Relaxed structures from a DFT study of the gas-phase reaction Ru(cyclo[CHCHCHCHN])(EtCp) + Si(NH2)4 → Ru(EtCp)(NH2) + Si(NH2)3(cyclo[NCHCHCHCH]); second reactant: a molecular model of an amino group, surface modeled: silicon nitride

They can include metastable forms and fragments. Learned potentials proposed many of the starting structures.

A free molecule (7 C, 11 H, 1 N and 1 Ru atoms, singlet), relaxed in ωB97X-D3(BJ):
20
pbc="F F F"
Ru -0.961 1.094 0.341
C 1.993 -0.371 -1.22
H 1.758 0.699 -1.33
H 2.634 -0.679 -2.061
H 2.576 -0.499 -0.295
C 0.706 -1.193 -1.188
H 0.948 -2.267 -1.092
H 0.167 -1.082 -2.143
C -0.234 -0.821 -0.074
C -1.67 -0.89 -0.133
H -2.252 -1.161 -1.014
C -2.197 -0.523 1.138
H -3.253 -0.439 1.391
C -1.105 -0.213 2.004
H -1.186 0.105 3.043
C 0.118 -0.409 1.266
H 1.127 -0.289 1.661
N 0.103 2.633 -0.024
H 1.096 2.815 0.037
H -0.369 3.49 -0.306

The reactants' complex (11 C, 21 H, 5 N, 1 Ru and 1 Si atoms, singlet), relaxed in ωB97X-D3(BJ):
39
pbc="F F F"
Ru 1.983 -0.166 -0.38
C -0.264 2.765 0.238
H -0.212 2.255 -0.735
H 0.479 3.579 0.248
H -1.262 3.222 0.328
C -0.026 1.767 1.368
H -0.076 2.283 2.344
H -0.833 1.019 1.366
C 1.295 1.051 1.281
C 1.564 -0.281 1.743
H 0.841 -0.943 2.218
C 2.945 -0.575 1.508
H 3.455 -1.506 1.752
C 3.541 0.578 0.905
H 4.584 0.678 0.607
C 2.526 1.58 0.769
H 2.666 2.572 0.345
C 2.748 -0.554 -2.389
H 3.759 -0.33 -2.725
C 2.271 -1.779 -1.833
H 2.841 -2.689 -1.657
C 0.882 -1.582 -1.583
H 0.15 -2.285 -1.189
N 0.49 -0.312 -1.958
C 1.619 0.316 -2.442
H 1.566 1.33 -2.833
N -4.137 -2.19 -0.256
H -3.799 -2.933 -0.847
H -5.098 -1.965 -0.465
Si -3.055 -0.926 0.194
N -1.636 -1.787 0.656
H -1.698 -2.577 1.278
H -0.752 -1.309 0.731
N -2.455 0.253 -0.884
H -1.601 0.122 -1.412
H -3.045 0.979 -1.255
N -4.007 -0.025 1.312
H -3.673 0.863 1.654
H -4.576 -0.498 1.996

An intermediate (11 C, 21 H, 5 N, 1 Ru and 1 Si atoms, singlet), relaxed in ωB97X-D3(BJ):
39
pbc="F F F"
Ru 0.458 -0.872 0.512
C 1.91 0.185 -2.772
H 2.002 0.704 -3.739
H 1.774 0.94 -1.984
H 2.866 -0.326 -2.578
C 0.743 -0.801 -2.791
H 0.888 -1.529 -3.608
H -0.199 -0.277 -3.018
C 0.563 -1.577 -1.514
C -0.69 -1.953 -0.927
H -1.666 -1.639 -1.297
C -0.428 -2.785 0.215
H -1.167 -3.247 0.87
C 0.994 -2.92 0.332
H 1.519 -3.472 1.112
C 1.606 -2.191 -0.734
H 2.676 -2.119 -0.922
C 2.242 0.279 1.017
H 3.061 -0.034 0.372
C 1.891 -0.245 2.306
H 2.371 -1.075 2.825
C 1.08 0.766 2.905
H 0.673 0.757 3.921
N 0.8 1.755 2.065
C 1.419 1.422 0.867
H 1.423 2.137 0.043
N -1.628 1.256 -1.176
H -0.647 1.044 -1.286
H -1.935 1.943 -1.849
Si -2.188 1.395 0.442
N -1.365 0.083 1.335
H -1.135 0.43 2.261
H -2.003 -0.695 1.462
N -1.908 2.766 1.415
H -0.975 2.84 1.816
H -2.305 3.658 1.163
N -3.883 1.22 0.313
H -4.514 1.483 1.051
H -4.321 0.696 -0.425
